Relaxed structures from a DFT study of Al-Ca divacancy in Al4Ca (I4/mmm)

They can include metastable forms and reference structures, such as a clean host or a free molecule. Learned potentials proposed many of the starting structures, and made any amorphous part.

A periodic cell (Al99Ca24), relaxed in r2SCAN:
123
Lattice="0 0 -11.1918 10.8328 -10.8328 -5.5959 -10.8328 -10.8328 5.5959" pbc="T T T"
Al 8.666 -12.959 -15.524
Al 8.667 -10.747 -14.051
Al 6.497 -12.995 -13.99
Al 6.549 -8.602 -13.987
Al 6.514 -10.817 -12.476
Al 10.819 -10.818 -12.476
Ca 8.666 -8.765 -11.275
Ca 0.034 -13.026 -11.188
Ca 4.35 -12.985 -11.163
Ca 8.666 -12.996 -11.186
Ca -0.011 -8.668 -11.171
Ca 4.392 -8.633 -11.197
Ca 0.007 -4.315 -11.179
Ca 0.11 -17.328 -11.074
Al -2.166 -10.857 -9.979
Al 2.172 -15.168 -9.862
Al 2.166 -10.828 -9.912
Al 6.526 -10.821 -9.91
Al 10.806 -10.821 -9.91
Al -2.167 -6.494 -9.894
Al 2.264 -6.504 -9.888
Al -2.167 -17.304 -8.452
Al -2.166 -13.056 -8.459
Al 4.539 -6.481 -8.482
Al -0.05 -19.434 -8.391
Al -4.251 -15.197 -8.421
Al -0.083 -15.197 -8.421
Al 4.343 -15.16 -8.363
Al 2.115 -12.983 -8.361
Al 6.484 -12.995 -8.39
Al -4.314 -10.893 -8.378
Al -0.019 -10.892 -8.378
Al 4.334 -10.807 -8.386
Al -2.166 -8.698 -8.398
Al 2.152 -8.677 -8.373
Al 6.471 -8.626 -8.438
Al -4.369 -6.511 -8.392
Al 0.035 -6.511 -8.391
Al -2.167 -4.302 -8.393
Al 2.143 -4.319 -8.391
Al 0.002 -2.162 -8.394
Al 2.094 -17.344 -8.316
Al 8.666 -10.6 -8.315
Al 4.311 -12.978 -6.86
Al 8.666 -12.873 -6.887
Al -4.321 -8.692 -6.862
Al -0.013 -8.692 -6.861
Al 4.325 -8.617 -6.869
Al -4.326 -4.337 -6.858
Al -0.008 -4.337 -6.858
Al -4.218 -17.279 -6.76
Al -0.117 -17.279 -6.76
Al 4.315 -17.335 -6.843
Al -4.256 -13.086 -6.816
Al -0.077 -13.084 -6.816
Al 4.248 -4.365 -6.813
Ca 2.107 -19.466 -5.601
Ca -6.457 -15.176 -5.601
Ca 2.122 -15.176 -5.602
Ca 6.492 -15.148 -5.583
Ca -6.447 -10.879 -5.58
Ca 2.113 -10.879 -5.58
Ca -2.167 -10.827 -5.588
Ca 6.503 -10.769 -5.61
Ca -6.474 -6.516 -5.564
Ca -2.167 -6.508 -5.587
Ca 2.14 -6.516 -5.564
Ca 2.149 -2.152 -5.567
Ca 6.388 -6.496 -5.477
Al 4.234 -17.337 -4.292
Al -8.648 -12.986 -4.32
Al 4.313 -12.987 -4.319
Al -8.662 -8.661 -4.306
Al -4.319 -8.675 -4.311
Al -0.015 -8.676 -4.31
Al 4.328 -8.661 -4.305
Al -4.325 -4.338 -4.31
Al -0.009 -4.339 -4.31
Al 4.327 -4.335 -4.266
Al -3.683 -17.219 -4.192
Al -0.649 -17.218 -4.191
Al -4.186 -13.043 -4.241
Al -0.151 -13.044 -4.241
Al -2.169 -14.819 -4.068
Al 1.959 -17.313 -2.887
Al 0.028 -19.458 -2.843
Al 4.355 -15.153 -2.795
Al -6.47 -13.018 -2.794
Al 2.134 -13.019 -2.794
Al -8.679 -10.83 -2.791
Al -4.351 -10.848 -2.789
Al 0.016 -10.849 -2.788
Al 4.346 -10.83 -2.79
Al -6.492 -8.669 -2.784
Al 2.158 -8.668 -2.783
Al -4.343 -6.508 -2.78
Al 0.009 -6.508 -2.78
Al -2.167 -4.278 -2.762
Al 2.156 -4.326 -2.767
Al 0.015 -2.162 -2.794
Al -4.454 -15.175 -2.692
Al 0.118 -15.173 -2.691
Al -2.167 -8.7 -2.735
Al 4.404 -6.511 -2.72
Al -2.167 -18.844 -1.507
Al -2.169 -15.847 -1.492
Al -2.168 -11 -1.354
Al 2.173 -19.448 -1.273
Al -6.52 -10.837 -1.258
Al 2.185 -10.838 -1.259
Al -2.167 -6.472 -1.258
Al 2.25 -15.199 -1.218
Al 2.184 -6.501 -1.247
Ca -0.005 -21.601 -0.015
Ca -4.367 -13.025 0.004
Ca -4.323 -8.668 0.02
Al -2.167 -19.429 1.115
Al -2.167 -15.181 1.067
Al -6.499 -10.828 1.28
Al -6.447 -12.982 2.831
Al -8.668 -10.805 2.806
Al -6.487 -8.677 2.819
Al -8.644 -12.978 4.331

A periodic cell (Al99Ca24), relaxed in r2SCAN:
123
Lattice="0 0 -11.1918 10.8328 -10.8328 -5.5959 -10.8328 -10.8328 5.5959" pbc="T T T"
Al 8.666 -12.962 -15.512
Al 6.469 -12.962 -14
Al 8.666 -10.753 -14.025
Al 6.515 -8.626 -14.003
Al 6.506 -15.135 -12.46
Al 6.518 -10.793 -12.457
Ca 0.006 -21.608 -11.19
Ca 4.358 -12.968 -11.178
Ca 8.666 -12.991 -11.189
Ca 4.35 -8.644 -11.197
Ca 0.01 -4.287 -11.181
Ca 0.154 -17.352 -11.061
Al -2.167 -19.442 -10.038
Al -2.166 -10.843 -9.989
Al 2.172 -15.142 -9.88
Al 2.132 -10.871 -9.931
Al 6.534 -10.831 -9.896
Al 10.797 -10.83 -9.895
Al -2.167 -6.49 -9.923
Al 2.198 -6.509 -9.918
Al -2.166 -13.064 -8.509
Al -0.017 -19.459 -8.408
Al 2.158 -17.353 -8.385
Al -2.167 -17.32 -8.41
Al -4.261 -15.156 -8.431
Al -0.073 -15.156 -8.431
Al 4.34 -15.13 -8.372
Al 6.477 -13.005 -8.382
Al -4.302 -10.893 -8.374
Al -0.032 -10.893 -8.373
Al 4.312 -10.812 -8.409
Al -2.166 -8.676 -8.418
Al 2.145 -8.692 -8.418
Al 6.466 -8.654 -8.384
Al -4.344 -6.473 -8.4
Al 0.009 -6.474 -8.399
Al 4.375 -6.463 -8.394
Al -2.167 -4.313 -8.398
Al 2.147 -4.341 -8.394
Al 0.03 -2.129 -8.404
Al 2.071 -12.993 -8.322
Al 8.665 -10.581 -8.296
Al -0.019 -21.626 -6.86
Al 4.327 -17.31 -6.864
Al 8.666 -12.854 -6.882
Al -4.334 -8.653 -6.887
Al 0 -8.653 -6.885
Al 4.285 -8.651 -6.865
Al -0.007 -4.302 -6.864
Al -4.306 -17.28 -6.843
Al -0.029 -17.279 -6.843
Al -4.186 -13.077 -6.777
Al -0.147 -13.076 -6.776
Al 4.3 -12.958 -6.85
Al 4.263 -4.274 -6.832
Ca -2.167 -10.715 -5.682
Ca -2.167 -19.488 -5.617
Ca 2.148 -19.477 -5.601
Ca -6.45 -15.16 -5.613
Ca 2.116 -15.16 -5.614
Ca 6.488 -15.12 -5.586
Ca -6.409 -10.888 -5.599
Ca 2.074 -10.888 -5.599
Ca 6.492 -10.776 -5.594
Ca -6.487 -6.493 -5.576
Ca -2.167 -6.501 -5.599
Ca 2.152 -6.493 -5.576
Ca 6.344 -6.52 -5.465
Al -4.193 -17.325 -4.283
Al -0.142 -17.324 -4.283
Al 4.3 -17.342 -4.322
Al -8.564 -12.994 -4.296
Al 4.229 -12.995 -4.295
Al -8.622 -8.705 -4.314
Al -4.328 -8.695 -4.332
Al -0.006 -8.696 -4.33
Al 4.287 -8.705 -4.314
Al -4.326 -4.345 -4.316
Al -0.008 -4.345 -4.316
Al -2.167 -15.496 -4.188
Al -3.67 -13.145 -4.213
Al -0.667 -13.145 -4.213
Al -6.263 -13.016 -2.904
Al 1.928 -13.015 -2.905
Al -4.314 -10.905 -2.856
Al -0.023 -10.906 -2.856
Al 0.031 -19.486 -2.788
Al 2.122 -17.296 -2.799
Al 4.351 -15.174 -2.799
Al -8.671 -10.84 -2.764
Al 4.337 -10.84 -2.764
Al -6.471 -8.668 -2.776
Al -2.168 -8.677 -2.767
Al 2.137 -8.668 -2.775
Al -4.338 -6.522 -2.801
Al 0.004 -6.522 -2.801
Al 4.339 -6.519 -2.789
Al -2.167 -4.252 -2.771
Al 2.159 -4.297 -2.777
Al 0.021 -2.172 -2.786
Al -4.416 -15.219 -2.702
Al 0.081 -15.217 -2.701
Al -2.168 -18.875 -1.433
Al -2.168 -15.928 -1.445
Al -2.168 -10.964 -1.362
Al -6.471 -10.874 -1.292
Al 2.136 -10.874 -1.292
Al 2.171 -6.476 -1.267
Al -2.167 -6.447 -1.281
Al 2.235 -15.107 -1.236
Ca -8.692 -12.968 0.015
Ca -4.321 -13.039 -0.01
Ca -0.013 -13.04 -0.01
Ca -4.315 -8.667 -0.006
Ca -0.019 -8.666 -0.005
Al -2.167 -15.233 1.08
Al -6.506 -15.141 1.311
Al -6.467 -10.871 1.26
Al -8.646 -10.811 2.783
Al -6.48 -8.692 2.774
Al -6.404 -12.993 2.869
Al -8.634 -12.958 4.341
Al -8.621 -8.65 4.326
